Relaxed structures: F-43m GaAs(110) on R-3m KLaS2(10-14)

5 cells of GaAs(110) on 3 of KLaS2(10-14), with [1-11] along [3-2-1-1]; the film is strained by +3.8% and −4.0% in the plane and −0.5% along its normal. The learned potential PET-MAD placed the film on the substrate, for up to three pairs of terminations. DFT then relaxed up to 6 Å on each side of the interface, with the rest of the substrate held and the rest of the film rigid, and the same atoms of each slab alone.

The strained slab of F-43m GaAs(110) alone (60 As and 60 Ga atoms), relaxed in r2SCAN+rVV10:
120
Lattice="4.2719 8.7787 0 -8.5438 8.7787 0 0 0 35.84" pbc="T T F"
As -3.86 4.085 6.772
As -0.441 5.841 6.773
As 2.975 7.596 6.772
As -6.423 9.352 6.772
As -3.004 11.108 6.773
Ga -0.151 0.805 7.459
Ga -2.714 6.072 7.46
Ga 0.703 7.829 7.458
Ga -5.277 11.34 7.459
Ga -1.86 13.096 7.458
Ga 0.089 4.697 8.9
Ga -5.892 8.209 8.9
Ga -2.474 9.964 8.9
Ga 0.943 11.72 8.9
Ga -5.037 15.232 8.9
As -0.951 2.483 9.001
As -3.515 7.75 9.001
As -0.097 9.506 9.001
As -6.078 13.017 9.001
As -2.66 14.773 9.001
Ga -0.327 1.156 10.985
As -3.928 4.206 10.955
As -0.51 5.962 10.955
Ga -2.89 6.423 10.985
As 2.907 7.718 10.955
Ga 0.527 8.179 10.985
As -6.491 9.473 10.955
As -3.073 11.229 10.955
Ga -5.454 11.691 10.985
Ga -2.036 13.446 10.985
As -0.948 2.468 12.953
Ga 0.093 4.677 12.954
As -3.512 7.735 12.953
Ga -5.888 8.189 12.954
As -0.094 9.491 12.953
Ga -2.47 9.944 12.954
Ga 0.947 11.7 12.954
As -6.075 13.002 12.953
As -2.657 14.758 12.953
Ga -5.034 15.211 12.954
Ga -0.334 1.166 14.94
As -3.939 4.224 14.94
As -0.521 5.98 14.94
Ga -2.898 6.433 14.94
As 2.896 7.735 14.94
Ga 0.52 8.189 14.94
As -6.502 9.491 14.94
As -3.084 11.247 14.94
Ga -5.461 11.7 14.94
Ga -2.043 13.456 14.94
As -0.948 2.468 16.927
Ga 0.093 4.677 16.927
As -3.512 7.735 16.927
Ga -5.888 8.189 16.927
As -0.094 9.491 16.927
Ga -2.47 9.944 16.927
Ga 0.947 11.7 16.927
As -6.075 13.002 16.927
As -2.657 14.758 16.927
Ga -5.034 15.211 16.927
Ga -0.334 1.166 18.914
As -3.939 4.224 18.914
As -0.521 5.98 18.914
Ga -2.898 6.433 18.914
As 2.896 7.735 18.914
Ga 0.52 8.189 18.914
As -6.502 9.491 18.914
As -3.084 11.247 18.914
Ga -5.461 11.7 18.914
Ga -2.043 13.456 18.914
As -0.948 2.468 20.901
Ga 0.093 4.677 20.901
As -3.512 7.735 20.901
Ga -5.888 8.189 20.901
As -0.094 9.491 20.901
Ga -2.47 9.944 20.901
Ga 0.947 11.7 20.901
As -6.075 13.002 20.901
As -2.657 14.758 20.901
Ga -5.034 15.211 20.901
Ga -0.334 1.166 22.888
As -3.939 4.224 22.888
As -0.521 5.98 22.888
Ga -2.898 6.433 22.888
As 2.896 7.735 22.888
Ga 0.52 8.189 22.888
As -6.502 9.491 22.888
As -3.084 11.247 22.888
Ga -5.461 11.7 22.888
Ga -2.043 13.456 22.888
As -0.938 2.451 24.886
Ga 0.1 4.668 24.856
As -3.501 7.718 24.886
Ga -5.881 8.18 24.856
As -0.083 9.474 24.886
Ga -2.463 9.935 24.856
Ga 0.954 11.691 24.856
As -6.064 12.985 24.886
As -2.646 14.741 24.886
Ga -5.026 15.202 24.856
As -3.942 4.239 26.84
As -0.524 5.995 26.84
As 2.893 7.75 26.84
As -6.505 9.506 26.84
As -3.087 11.262 26.84
Ga -0.338 1.186 26.941
Ga -2.901 6.453 26.941
Ga 0.516 8.209 26.941
Ga -5.464 11.72 26.941
Ga -2.047 13.476 26.941
Ga 0.277 4.317 28.383
Ga -5.704 7.828 28.383
Ga -2.286 9.584 28.383
Ga 1.131 11.339 28.383
Ga -4.85 14.851 28.383
As -0.869 2.33 29.068
As -3.432 7.597 29.068
As -0.014 9.353 29.068
As -5.995 12.864 29.068
As -2.577 14.62 29.068
